Relaxed structures from a DFT study of interstitial Ta in HfZrO4 (P-1)

They can include metastable forms and reference structures, such as a clean host or a free molecule. Learned potentials proposed many of the starting structures, and made any amorphous part.

A periodic cell (Hf12O48TaZr12, charge +1), relaxed in r2SCAN:
73
Lattice="-6.0065 5.1987 -5.2178 -6.0416 -5.2094 -5.2139 -3.3502 0.0228 10.493" pbc="T T T"
O -8.509 -0.908 -7.044
Zr -10.189 0.239 -6.682
Hf -7.363 -2.399 -6.304
Hf -7.387 2.796 -6.318
O -9.022 1.674 -5.893
O -10.924 -1.269 -5.322
O -6.18 -3.967 -5.134
O -6.271 1.24 -5.1
O -11.422 1.306 -5.117
O -8.176 3.449 -4.453
O -8.137 -1.725 -4.428
Hf -9.872 -2.779 -4.118
Hf -9.864 2.388 -4.1
Zr -12.049 -0.2 -3.688
Zr -6.988 -0.214 -3.684
O -8.666 0.902 -3.365
O -5.335 3.818 -2.799
O -10.486 -1.328 -2.698
O -5.398 -1.321 -2.667
O -5.669 -3.957 -2.645
O -5.835 1.342 -2.475
O -10.974 1.359 -2.461
O -12.844 -0.942 -1.833
O -7.699 -0.905 -1.797
O -2.552 -0.929 -1.85
O -7.672 4.319 -1.779
Zr -9.371 0.242 -1.475
Zr -4.236 0.232 -1.483
Hf -6.483 -2.378 -1.073
Hf -6.464 2.836 -1.083
O -8.176 -3.476 -0.788
O -8.136 1.734 -0.769
O -3.011 1.708 -0.766
O -10.08 -1.254 -0.08
O -4.906 -1.275 -0.097
O -5.365 1.305 0.126
O -10.434 1.33 0.161
O -7.252 -1.664 0.735
O -7.211 3.529 0.785
O -12.468 -1.585 0.875
Ta -13.892 -0.002 0.988
Hf -8.945 -2.762 1.088
Hf -8.884 2.424 1.111
Zr -6.026 -0.209 1.524
Zr -1.09 -0.249 1.534
Zr -11.043 -0.121 1.607
O -7.721 -4.201 1.833
O -7.714 0.93 1.848
O -2.686 0.958 1.85
O -12.572 1.269 2.055
O -9.526 -1.327 2.533
O -4.453 -1.325 2.518
O -9.599 3.88 2.472
O -10.126 -3.786 2.72
O -9.974 1.382 2.8
O -4.983 1.389 2.762
O -6.81 -0.983 3.367
Zr -8.572 -4.98 3.593
Zr -8.44 0.23 3.746
Zr -3.392 0.257 3.741
Hf -5.58 2.852 4.139
Hf -5.574 -2.382 4.169
O -7.234 1.696 4.524
O -7.169 -3.662 4.662
O -4.015 -1.255 5.113
O -9.158 3.88 5.107
O -9.163 -1.25 5.152
O -4.478 1.336 5.353
O -6.371 -1.526 5.928
Hf -8.019 -2.562 6.359
Hf -8.093 2.288 6.364
Zr -5.134 -0.161 6.751
O -6.85 0.932 7.12

A periodic cell (Hf12O48TaZr12, charge +1), relaxed in r2SCAN:
73
Lattice="-6.0065 5.1987 -5.2178 -6.0416 -5.2094 -5.2139 -3.3502 0.0228 10.493" pbc="T T T"
O -8.589 -0.945 -7.065
Zr -10.244 0.247 -6.69
Hf -7.401 -2.398 -6.291
Hf -7.281 2.798 -6.146
O -8.991 1.652 -5.913
O -10.874 -1.252 -5.314
O -6.318 -3.911 -5.089
O -11.367 1.307 -5.077
O -6.213 1.297 -5.027
O -8.157 -1.697 -4.412
O -8.15 3.575 -4.412
Hf -4.829 -2.74 -4.167
Hf -9.834 -2.81 -4.085
Hf -9.82 2.41 -4.092
Zr -12.01 -0.179 -3.661
Zr -6.965 -0.191 -3.676
O -8.64 0.944 -3.34
O -10.464 -1.331 -2.682
O -5.405 -1.318 -2.721
O -5.307 3.893 -2.698
O -5.799 -3.834 -2.475
O -10.962 1.376 -2.447
O -5.818 1.369 -2.449
O -2.649 -1.111 -1.986
O -12.806 -0.907 -1.788
O -7.684 -0.881 -1.773
O -7.641 4.31 -1.771
Zr -14.502 0.22 -1.464
Zr -9.364 0.245 -1.458
Zr -4.245 0.219 -1.501
Hf -6.474 -2.365 -1.07
Hf -6.398 2.85 -1.079
O -8.132 -3.493 -0.752
O -8.113 1.737 -0.766
O -2.988 1.63 -0.704
O -10.018 -1.289 -0.079
O -4.884 -1.274 -0.094
O -5.351 1.311 0.14
O -10.459 1.248 0.233
O -12.374 -1.675 0.805
O -7.208 -1.699 0.796
O -7.146 3.557 0.79
Hf -8.876 -2.796 1.115
Hf -8.717 2.366 1.098
Zr -5.98 -0.209 1.532
Zr -11.099 -0.321 1.573
Zr -0.898 -0.176 1.562
Ta -11.302 2.611 1.73
O -7.748 -4.298 1.863
O -7.666 0.892 1.895
O -2.595 0.948 1.911
O -12.781 1.07 1.854
O -9.557 -1.375 2.543
O -4.413 -1.319 2.557
O -9.635 3.808 2.578
O -10.056 -3.82 2.796
O -4.926 1.364 2.76
O -10.029 1.285 2.862
O -6.8 -0.928 3.338
Zr -3.338 0.234 3.749
Zr -8.433 0.222 3.783
Hf -5.659 -2.352 4.131
Hf -5.559 2.839 4.152
O -7.319 -3.484 4.506
O -7.236 1.705 4.525
O -9.236 -1.247 5.143
O -9.095 3.989 5.217
O -4.177 -1.372 5.301
O -4.404 1.338 5.32
O -6.65 -1.377 5.875
Hf -8.032 2.454 6.391
Zr -5.164 0.038 6.791
O -6.835 1.085 7.212

A periodic cell (Hf12O48TaZr12, charge +2, atomic moments summing to 0.8 μB), relaxed in r2SCAN:
73
Lattice="-6.0065 5.1987 -5.2178 -6.0416 -5.2094 -5.2139 -3.3502 0.0228 10.493" pbc="T T T"
O -8.519 -0.864 -6.886
Zr -10.256 0.237 -6.659
Hf -7.362 -2.428 -6.266
Hf -7.354 2.838 -6.255
O -9.064 1.76 -5.954
O -11.015 -1.268 -5.346
O -6.313 -3.914 -5.053
O -6.259 1.29 -5.067
O -11.345 1.287 -5.015
O -8.1 3.529 -4.376
O -8.209 -1.757 -4.176
Hf -4.738 -2.811 -4.076
Hf -9.799 2.44 -4.062
Zr -6.92 -0.166 -3.662
Zr -12.093 -0.186 -3.642
O -8.62 0.953 -3.332
O -10.44 -1.191 -2.764
O -5.346 -1.334 -2.676
O -5.314 3.866 -2.701
O -5.847 1.376 -2.494
O -5.798 -3.848 -2.418
O -10.984 1.46 -2.425
Ta -8.836 -2.412 -2.151
O -2.528 -0.875 -1.767
O -7.666 4.291 -1.789
O -12.766 -0.851 -1.714
O -7.595 -0.774 -1.643
Zr -4.272 0.187 -1.527
Zr -9.421 0.387 -1.455
Zr -14.522 0.225 -1.405
Hf -6.518 2.822 -1.084
Hf -6.348 -2.408 -0.95
O -3.064 1.731 -0.821
O -8.236 1.824 -0.722
O -8.069 -3.632 -0.65
O -9.813 -1.49 -0.351
O -4.848 -1.261 -0.032
O -5.497 1.213 0.082
O -10.518 1.205 0.216
O -7.212 -1.759 0.889
O -12.27 -1.73 0.903
Hf -3.993 2.399 0.866
O -7.223 3.491 0.869
Hf -8.962 -2.84 1.203
Hf -8.933 2.417 1.19
Zr -6.085 -0.236 1.568
Zr -0.883 -0.198 1.57
Zr -11.21 -0.157 1.678
O -7.786 -4.3 1.916
O -12.892 0.906 1.922
O -7.756 0.911 1.897
O -2.566 1.016 1.933
O -9.599 -1.335 2.535
O -4.467 -1.281 2.564
O -9.563 3.878 2.593
O -10.094 -3.82 2.832
O -10.078 1.384 2.827
O -4.785 1.53 2.781
O -6.775 -0.845 3.51
Zr -3.39 0.099 3.801
Zr -8.517 0.24 3.796
Hf -5.657 -2.363 4.233
Hf -5.659 2.825 4.228
O -7.339 -3.452 4.533
O -7.309 1.752 4.508
O -9.22 -1.262 5.209
O -4.068 -1.331 5.221
O -9.107 3.95 5.203
O -4.462 1.249 5.421
O -6.386 -1.717 6.122
Hf -8.046 2.424 6.407
Zr -5.166 -0.216 6.822
O -6.885 0.9 7.084

A periodic cell (Hf12O48TaZr12, charge +4, atomic moments summing to 0.9 μB), relaxed in r2SCAN:
73
Lattice="-6.0065 5.1987 -5.2178 -6.0416 -5.2094 -5.2139 -3.3502 0.0228 10.493" pbc="T T T"
O -8.579 -0.813 -7.011
Zr -10.401 0.031 -6.687
Hf -7.464 -2.358 -6.354
O -9.172 1.774 -6.076
Hf -7.006 2.88 -6.071
O -10.946 -1.331 -5.264
O -6.429 -4.003 -5.211
O -11.38 1.249 -5.091
O -6.197 1.272 -5.106
O -8.087 -1.795 -4.393
O -8.05 3.388 -4.395
Hf -9.838 -2.826 -4.086
Hf -9.863 2.413 -4.081
Zr -12.054 -0.234 -3.662
Zr -6.989 -0.188 -3.699
O -8.659 0.847 -3.48
O -10.434 -1.358 -2.687
O -5.319 3.775 -2.658
O -4.96 -1.585 -2.629
O -5.913 -3.913 -2.524
O -5.783 1.274 -2.489
O -10.92 1.36 -2.476
O -7.499 -0.863 -1.811
O -2.418 -0.885 -1.736
O -12.719 -0.814 -1.722
O -7.623 4.311 -1.746
Zr -14.449 0.248 -1.523
Zr -9.351 0.191 -1.497
Zr -4.255 0.241 -1.449
Hf -6.454 -2.433 -1.026
Hf -6.48 2.753 -1.041
O -8.183 -3.432 -0.785
O -8.197 1.728 -0.786
O -3.106 1.783 -0.838
O -9.991 -1.258 -0.083
O -4.872 -1.269 -0.047
O -10.511 1.278 0.112
O -5.392 1.267 0.148
O -12.277 -1.776 0.903
O -7.187 -1.719 0.851
O -7.2 3.44 0.85
Hf -8.903 -2.744 1.106
Hf -8.928 2.443 1.09
Zr -11.128 -0.234 1.514
Zr -6.032 -0.182 1.561
Zr -0.934 -0.238 1.589
O -7.76 -4.302 1.811
O -2.664 0.825 1.789
O -12.965 0.892 1.799
O -7.887 0.872 1.878
O -4.463 -1.35 2.54
O -9.6 -1.265 2.555
O -9.47 3.921 2.591
O -10.064 -3.766 2.723
O -10.43 1.598 2.691
Ta -12.368 2.613 2.67
O -4.95 1.367 2.751
O -6.722 -0.836 3.546
Zr -3.33 0.244 3.727
Zr -8.392 0.195 3.766
Hf -5.52 -2.404 4.146
Hf -5.545 2.835 4.151
O -7.333 -3.377 4.458
O -7.297 1.805 4.458
O -9.187 -1.263 5.171
O -4.004 -1.241 5.157
O -4.437 1.34 5.329
O -8.954 4.013 5.277
Hf -8.375 -2.87 6.137
O -6.215 -1.764 6.141
Hf -7.919 2.367 6.42
Zr -4.983 -0.022 6.752
O -6.805 0.822 7.076

A periodic cell (Hf12O48TaZr12, charge +5), relaxed in HSE06:
73
Lattice="-6.0065 5.1987 -5.2178 -6.0416 -5.2094 -5.2139 -3.3502 0.0228 10.493" pbc="T T T"
O -8.584 -0.923 -7.145
Zr -10.288 0.124 -6.724
Hf -7.435 -2.415 -6.381
O -8.995 1.799 -6.317
Hf -7.028 2.848 -5.894
O -10.901 -1.292 -5.346
O -6.36 -3.953 -5.193
O -11.281 1.268 -5.128
O -6.137 1.284 -5.029
O -8.089 -1.754 -4.482
O -8.074 3.496 -4.38
Hf -9.82 -2.836 -4.154
Hf -9.843 2.435 -4.117
Zr -11.996 -0.214 -3.71
Zr -6.921 -0.234 -3.734
O -8.621 0.878 -3.542
O -5.325 -1.388 -2.78
O -10.447 -1.345 -2.753
O -5.278 3.844 -2.697
O -5.806 -3.885 -2.549
O -5.751 1.309 -2.49
O -10.897 1.352 -2.439
O -2.526 -1.139 -1.948
O -7.604 -0.88 -1.868
O -12.78 -0.884 -1.837
O -7.613 4.325 -1.797
Zr -9.28 0.17 -1.631
Zr -4.245 0.18 -1.528
Zr -14.401 0.282 -1.521
Hf -6.418 -2.394 -1.113
Hf -6.428 2.79 -1.119
O -8.122 -3.465 -0.813
O -8.256 1.745 -0.823
O -3.045 1.657 -0.844
O -9.986 -1.165 -0.155
O -4.838 -1.28 -0.134
O -5.37 1.259 0.096
O -10.684 1.527 0.512
O -12.273 -1.741 0.796
O -7.147 -1.694 0.766
O -7.14 3.502 0.766
Hf -8.815 -2.783 1.053
Hf -8.773 2.439 1.05
Zr -11.043 -0.384 1.488
Zr -5.994 -0.184 1.509
Zr -0.879 -0.154 1.606
O -7.714 -4.309 1.809
O -7.781 0.879 1.84
O -2.591 0.89 1.805
O -12.876 0.994 1.804
Ta -11.709 2.39 2.318
O -9.551 -1.362 2.487
O -4.448 -1.343 2.481
O -9.707 3.725 2.481
O -10.031 -3.881 2.712
O -4.912 1.352 2.705
O -10.161 1.337 2.91
O -6.731 -0.865 3.451
Zr -8.377 0.224 3.732
Zr -3.309 0.257 3.688
Hf -5.533 -2.358 4.11
Hf -5.535 2.832 4.078
O -7.316 -3.424 4.451
O -7.265 1.76 4.457
O -9.182 -1.238 5.083
O -4.048 -1.181 5.102
O -8.957 4.049 5.248
O -4.398 1.386 5.298
O -6.369 -1.715 6.099
Hf -8.335 -2.761 6.183
Hf -7.883 2.386 6.435
Zr -4.997 0.006 6.697
O -6.764 0.854 7.082

A periodic cell (Hf12O48TaZr12, charge +4, net moment 1 μB), relaxed in HSE06:
73
Lattice="-6.0065 5.1987 -5.2178 -6.0416 -5.2094 -5.2139 -3.3502 0.0228 10.493" pbc="T T T"
O -8.555 -0.89 -7.023
Zr -10.261 0.208 -6.666
Hf -7.433 -2.422 -6.304
Hf -7.404 2.83 -6.281
O -9.054 1.691 -5.95
O -10.919 -1.29 -5.292
O -6.283 -3.993 -5.065
O -6.085 1.094 -5.063
O -11.397 1.249 -5.041
O -8.092 -1.764 -4.419
O -8.114 3.458 -4.386
Hf -4.779 -2.983 -4.085
Hf -9.859 -2.813 -4.096
Hf -9.846 2.373 -4.089
Hf -4.757 2.56 -4.064
Zr -7.05 -0.225 -3.661
Zr -12.051 -0.252 -3.642
O -8.662 0.878 -3.356
O -5.112 -1.08 -3.103
O -10.455 -1.372 -2.677
O -5.375 3.96 -2.677
O -5.746 1.42 -2.463
O -5.836 -3.731 -2.429
O -10.939 1.316 -2.45
O -7.538 -0.887 -1.766
O -2.49 -0.877 -1.814
O -7.684 4.329 -1.769
O -12.775 -0.948 -1.743
Zr -9.369 0.187 -1.46
Zr -4.261 0.222 -1.48
Zr -14.418 0.191 -1.411
Hf -6.471 2.837 -1.056
Hf -6.549 -2.459 -0.924
O -8.187 1.727 -0.797
O -3.061 1.699 -0.801
O -8.234 -3.492 -0.704
O -10.053 -1.303 -0.085
O -4.926 -1.283 -0.144
O -10.512 1.258 0.116
O -5.364 1.253 0.153
O -12.405 -1.713 0.834
O -7.198 3.476 0.826
O -7.212 -1.744 0.963
Hf -8.917 2.426 1.045
Hf -8.937 -2.834 1.158
Zr -11.256 -0.217 1.497
Zr -5.996 -0.176 1.536
Zr -0.997 -0.212 1.561
O -7.751 0.887 1.765
O -7.763 -4.347 1.902
O -12.916 0.869 1.906
O -2.657 0.894 1.866
O -9.691 -1.353 2.465
O -4.537 -1.35 2.543
O -9.463 3.847 2.599
O -10.191 1.451 2.682
O -10.027 -3.861 2.829
O -4.964 1.326 2.771
Zr -8.736 0.227 3.375
O -6.821 -0.806 3.701
Zr -3.375 0.208 3.75
Hf -5.546 -2.454 4.156
Hf -5.548 2.784 4.185
O -7.253 -3.517 4.552
O -7.243 1.565 4.579
O -9.083 -1.346 5.048
O -4.009 -1.289 5.181
O -9.151 3.893 5.195
O -4.473 1.236 5.417
Ta -7.514 -0.191 5.577
O -6.309 -1.646 6.074
Zr -4.851 -0.192 6.935
O -6.774 0.936 7.036

A periodic cell (Hf12O48TaZr12, charge +3), relaxed in HSE06:
73
Lattice="-6.0065 5.1987 -5.2178 -6.0416 -5.2094 -5.2139 -3.3502 0.0228 10.493" pbc="T T T"
O -8.564 -0.9 -7.021
Zr -10.259 0.207 -6.676
Hf -7.418 -2.419 -6.297
Hf -7.388 2.812 -6.282
O -9.056 1.69 -5.951
O -10.923 -1.29 -5.293
O -6.278 -3.997 -5.065
O -6.1 1.106 -5.081
O -11.399 1.247 -5.045
O -8.1 -1.756 -4.414
O -8.114 3.457 -4.38
Hf -4.754 -2.964 -4.1
Hf -9.854 -2.816 -4.095
Hf -9.844 2.372 -4.092
Hf -4.731 2.532 -4.068
Zr -7.027 -0.226 -3.667
Zr -12.056 -0.254 -3.646
O -8.655 0.874 -3.363
O -5.089 -1.069 -3.093
O -10.455 -1.368 -2.678
O -5.375 3.95 -2.676
O -10.936 1.316 -2.455
O -5.766 1.412 -2.462
O -5.827 -3.722 -2.433
O -12.776 -0.942 -1.756
O -7.533 -0.889 -1.766
O -2.499 -0.888 -1.801
O -7.678 4.336 -1.766
Zr -9.363 0.189 -1.466
Zr -4.258 0.231 -1.48
Zr -14.433 0.184 -1.414
Hf -6.476 2.837 -1.056
Hf -6.552 -2.46 -0.921
O -8.194 1.736 -0.808
O -3.052 1.695 -0.779
O -8.241 -3.495 -0.706
O -10.039 -1.304 -0.084
O -4.933 -1.283 -0.143
O -10.51 1.252 0.107
O -5.366 1.256 0.153
O -12.403 -1.675 0.816
O -7.202 3.471 0.828
O -7.215 -1.759 0.967
Hf -8.928 2.415 1.055
Hf -8.95 -2.844 1.163
Zr -11.23 -0.212 1.512
Zr -6.021 -0.171 1.54
Zr -0.984 -0.217 1.555
O -7.764 0.876 1.741
O -7.765 -4.351 1.893
O -12.916 0.858 1.898
O -2.65 0.892 1.867
O -9.698 -1.382 2.481
O -4.534 -1.348 2.538
O -9.473 3.849 2.596
O -10.207 1.461 2.678
O -10.03 -3.878 2.835
O -4.962 1.329 2.769
Zr -8.72 0.222 3.425
O -6.81 -0.796 3.692
Zr -3.381 0.204 3.75
Hf -5.552 -2.446 4.16
Hf -5.551 2.796 4.188
O -7.266 -3.511 4.525
O -7.249 1.606 4.559
O -9.097 -1.355 5.078
O -4.006 -1.289 5.172
O -9.151 3.896 5.191
O -4.491 1.231 5.419
Ta -7.501 -0.168 5.572
O -6.285 -1.703 6.075
Zr -4.904 -0.209 6.942
O -6.745 1.011 7.083

A periodic cell (Hf12O48TaZr12, charge +2, net moment 1 μB), relaxed in HSE06:
73
Lattice="-6.0065 5.1987 -5.2178 -6.0416 -5.2094 -5.2139 -3.3502 0.0228 10.493" pbc="T T T"
O -8.56 -0.904 -7.011
Zr -10.257 0.202 -6.681
Hf -7.398 -2.426 -6.303
Hf -7.396 2.832 -6.312
O -9.062 1.7 -5.967
O -10.926 -1.291 -5.293
O -6.295 -4.021 -5.079
O -6.086 1.113 -5.081
O -11.392 1.249 -5.045
O -8.094 -1.756 -4.405
O -8.109 3.451 -4.386
Hf -9.848 -2.815 -4.089
Hf -9.84 2.374 -4.09
Hf -4.733 2.527 -4.077
Zr -6.991 -0.232 -3.681
Zr -12.056 -0.255 -3.645
O -8.643 0.868 -3.376
O -5.08 -1.089 -3.059
O -10.45 -1.362 -2.68
O -5.38 3.94 -2.679
O -5.79 1.409 -2.457
O -5.829 -3.732 -2.44
O -10.932 1.321 -2.45
O -12.789 -0.949 -1.773
O -7.53 -0.883 -1.774
O -2.513 -0.863 -1.786
O -7.68 4.334 -1.766
Zr -9.358 0.199 -1.471
Zr -4.261 0.251 -1.47
Zr -14.471 0.173 -1.447
Hf -6.483 2.835 -1.053
Hf -6.532 -2.45 -0.939
O -8.197 1.736 -0.799
O -3.051 1.702 -0.752
O -8.209 -3.493 -0.716
O -10.029 -1.284 -0.088
O -4.923 -1.277 -0.13
O -10.507 1.253 0.116
O -5.374 1.259 0.164
O -12.399 -1.672 0.807
O -7.215 3.479 0.824
O -7.211 -1.743 0.943
Hf -8.955 2.431 1.074
Hf -8.944 -2.838 1.165
Zr -11.222 -0.212 1.515
Zr -6.026 -0.178 1.56
Zr -0.98 -0.222 1.55
O -7.764 0.898 1.767
O -7.754 -4.346 1.877
O -12.938 0.809 1.891
O -2.648 0.888 1.868
O -9.687 -1.361 2.478
O -4.528 -1.347 2.536
O -9.502 3.843 2.577
O -10.207 1.435 2.695
O -10.026 -3.859 2.82
O -4.957 1.332 2.773
Zr -8.696 0.222 3.462
O -6.833 -0.828 3.663
Zr -3.382 0.213 3.759
Hf -5.577 -2.44 4.172
Hf -5.549 2.8 4.188
O -7.281 -3.54 4.503
O -7.225 1.609 4.562
O -9.094 -1.386 5.07
O -4.018 -1.281 5.146
O -9.155 3.893 5.176
O -4.437 1.288 5.405
Ta -7.449 -0.173 5.651
O -6.294 -1.838 6.13
Hf -8.097 -2.953 6.376
Zr -5.007 -0.178 6.88
O -6.752 1.08 7.146

A periodic cell (Hf12O48TaZr12, charge +1), relaxed in HSE06:
73
Lattice="-6.0065 5.1987 -5.2178 -6.0416 -5.2094 -5.2139 -3.3502 0.0228 10.493" pbc="T T T"
O -8.551 -0.895 -7.024
Zr -10.247 0.204 -6.703
Hf -7.388 -2.418 -6.322
Hf -7.381 2.844 -6.342
O -9.061 1.717 -5.998
O -10.92 -1.285 -5.311
O -6.295 -4.026 -5.106
O -6.081 1.14 -5.125
O -11.381 1.26 -5.064
O -8.097 -1.755 -4.413
O -8.097 3.457 -4.406
Hf -9.837 -2.805 -4.101
Hf -9.827 2.381 -4.105
Zr -12.049 -0.24 -3.662
Zr -6.949 -0.237 -3.711
O -8.628 0.878 -3.404
O -5.096 -1.149 -3.006
O -10.448 -1.346 -2.701
O -5.369 3.927 -2.693
O -5.827 -3.756 -2.464
O -10.926 1.349 -2.463
O -5.784 1.395 -2.477
O -12.78 -0.928 -1.789
O -7.538 -0.878 -1.796
O -2.492 -0.835 -1.788
O -7.67 4.333 -1.787
Zr -14.483 0.185 -1.478
Zr -9.349 0.218 -1.5
Zr -4.24 0.257 -1.473
Hf -6.471 2.835 -1.074
Hf -6.503 -2.426 -0.987
O -8.18 1.738 -0.809
O -3.049 1.717 -0.758
O -8.175 -3.48 -0.744
O -10.013 -1.264 -0.112
O -4.907 -1.266 -0.133
O -10.497 1.269 0.096
O -5.368 1.265 0.152
O -12.373 -1.671 0.795
O -7.208 3.495 0.803
O -7.199 -1.721 0.903
Hf -8.93 -2.817 1.144
Hf -8.958 2.447 1.064
Zr -11.201 -0.197 1.495
Zr -0.958 -0.22 1.531
Zr -6.024 -0.172 1.553
O -7.746 0.929 1.77
O -2.636 0.888 1.846
O -7.74 -4.326 1.854
O -12.939 0.787 1.866
O -9.672 -1.337 2.457
O -4.523 -1.33 2.525
O -9.485 3.844 2.562
O -10.207 1.435 2.669
O -10.012 -3.832 2.794
O -4.942 1.343 2.757
Zr -8.668 0.242 3.479
O -6.864 -0.84 3.637
Zr -3.365 0.229 3.742
Hf -5.587 -2.396 4.176
Hf -5.545 2.805 4.173
O -7.276 -3.529 4.482
O -7.203 1.635 4.543
O -9.127 -1.39 5.061
O -3.994 -1.269 5.113
O -9.145 3.909 5.157
O -4.397 1.314 5.375
Ta -7.526 -0.175 5.716
O -6.271 -1.857 6.178
Hf -8.073 -2.948 6.347
Hf -8.06 2.545 6.375
Zr -5.04 -0.163 6.817
O -6.741 1.09 7.156

A periodic cell (Hf12O48TaZr12, charge +3, net moment 2 μB), relaxed in HSE06:
73
Lattice="-6.0065 5.1987 -5.2178 -6.0416 -5.2094 -5.2139 -3.3502 0.0228 10.493" pbc="T T T"
O -8.562 -0.895 -7.006
Zr -10.271 0.2 -6.667
Hf -7.423 -2.43 -6.301
Hf -7.426 2.845 -6.305
O -9.074 1.698 -5.961
O -10.937 -1.293 -5.288
O -6.312 -4.021 -5.076
O -6.08 1.09 -5.059
O -11.405 1.248 -5.037
O -8.099 -1.769 -4.403
O -8.122 3.448 -4.385
Hf -4.783 -2.996 -4.1
Hf -9.867 -2.813 -4.086
Hf -9.856 2.371 -4.084
Hf -4.767 2.551 -4.069
Zr -7.033 -0.235 -3.668
Zr -12.066 -0.255 -3.638
O -8.663 0.868 -3.366
O -5.111 -1.094 -3.068
O -10.465 -1.366 -2.674
O -5.392 3.948 -2.674
O -5.782 1.416 -2.455
O -5.85 -3.742 -2.431
O -10.949 1.319 -2.441
O -12.801 -0.956 -1.756
O -7.547 -0.884 -1.766
O -2.516 -0.855 -1.794
O -7.699 4.327 -1.763
Zr -9.378 0.194 -1.46
Zr -4.277 0.24 -1.46
Zr -14.468 0.177 -1.437
Hf -6.494 2.833 -1.048
Hf -6.545 -2.452 -0.933
O -8.207 1.728 -0.787
O -3.073 1.706 -0.769
O -8.222 -3.492 -0.709
O -10.056 -1.287 -0.083
O -4.932 -1.279 -0.125
O -10.525 1.258 0.129
O -5.386 1.255 0.17
O -12.412 -1.71 0.834
O -7.225 3.478 0.83
O -7.221 -1.734 0.951
Hf -8.957 2.434 1.068
Hf -8.946 -2.829 1.164
Zr -11.256 -0.219 1.509
Zr -6.018 -0.181 1.562
Zr -1.005 -0.221 1.56
O -7.772 0.898 1.793
O -7.767 -4.345 1.89
O -12.949 0.817 1.9
O -2.669 0.884 1.869
O -4.546 -1.353 2.546
O -9.69 -1.339 2.473
O -9.509 3.845 2.581
O -10.2 1.426 2.704
O -10.039 -3.852 2.817
O -4.971 1.327 2.778
Zr -8.72 0.221 3.432
O -6.847 -0.827 3.691
Zr -3.391 0.213 3.761
Hf -5.584 -2.45 4.174
Hf -5.562 2.787 4.19
O -7.282 -3.547 4.53
O -7.235 1.575 4.583
O -9.092 -1.384 5.046
O -4.04 -1.281 5.162
O -9.168 3.885 5.183
O -4.444 1.283 5.41
Ta -7.49 -0.193 5.658
O -6.345 -1.786 6.14
Zr -4.958 -0.168 6.878
O -6.786 0.993 7.108

A periodic cell (Hf12O48TaZr12, charge +5), relaxed in DD-RSH-CAM:
73
Lattice="-6.0065 5.1987 -5.2178 -6.0416 -5.2094 -5.2139 -3.3502 0.0228 10.493" pbc="T T T"
O -8.601 -0.947 -7.169
Zr -10.283 0.121 -6.724
Hf -7.435 -2.418 -6.381
O -8.982 1.787 -6.316
Hf -7.034 2.841 -5.885
O -10.915 -1.294 -5.354
O -6.348 -3.944 -5.187
O -11.266 1.267 -5.121
O -6.129 1.289 -5.018
O -8.106 -1.728 -4.511
O -8.086 3.513 -4.395
Hf -9.817 -2.835 -4.154
Hf -9.841 2.437 -4.114
Zr -12.003 -0.216 -3.712
Zr -6.922 -0.237 -3.741
O -8.605 0.896 -3.526
O -5.341 -1.385 -2.786
O -10.462 -1.341 -2.763
O -5.292 3.849 -2.702
O -5.796 -3.89 -2.544
O -5.734 1.306 -2.479
O -10.882 1.351 -2.426
O -2.533 -1.151 -1.956
O -12.8 -0.909 -1.862
O -7.622 -0.91 -1.901
O -7.63 4.306 -1.824
Zr -9.273 0.161 -1.642
Zr -4.239 0.181 -1.526
Zr -14.39 0.286 -1.515
Hf -6.421 -2.394 -1.115
Hf -6.432 2.791 -1.123
O -8.105 -3.488 -0.787
O -3.031 1.639 -0.823
O -8.251 1.719 -0.803
O -10.006 -1.158 -0.164
O -4.847 -1.284 -0.142
O -5.36 1.261 0.105
O -10.684 1.539 0.535
O -7.162 -1.665 0.741
O -7.159 3.526 0.74
O -12.288 -1.724 0.773
Hf -8.806 -2.783 1.058
Hf -8.771 2.437 1.052
Zr -11.05 -0.39 1.487
Zr -5.999 -0.181 1.508
Zr -0.882 -0.15 1.606
O -7.688 -4.28 1.837
O -2.572 0.918 1.829
O -12.869 1.004 1.817
O -7.766 0.902 1.867
Ta -11.692 2.39 2.311
O -9.567 -1.366 2.478
O -4.466 -1.34 2.469
O -9.732 3.717 2.459
O -10.016 -3.897 2.717
O -4.898 1.348 2.713
O -10.154 1.334 2.926
O -6.748 -0.883 3.433
Zr -8.373 0.224 3.736
Zr -3.303 0.26 3.689
Hf -5.539 -2.355 4.111
Hf -5.541 2.831 4.077
O -7.306 -3.438 4.469
O -7.248 1.731 4.482
O -9.185 -1.241 5.08
O -4.061 -1.174 5.086
O -8.97 4.05 5.241
O -4.383 1.393 5.308
O -6.371 -1.712 6.097
Hf -8.329 -2.758 6.186
Hf -7.881 2.386 6.437
Zr -4.999 0.008 6.694
O -6.745 0.875 7.107
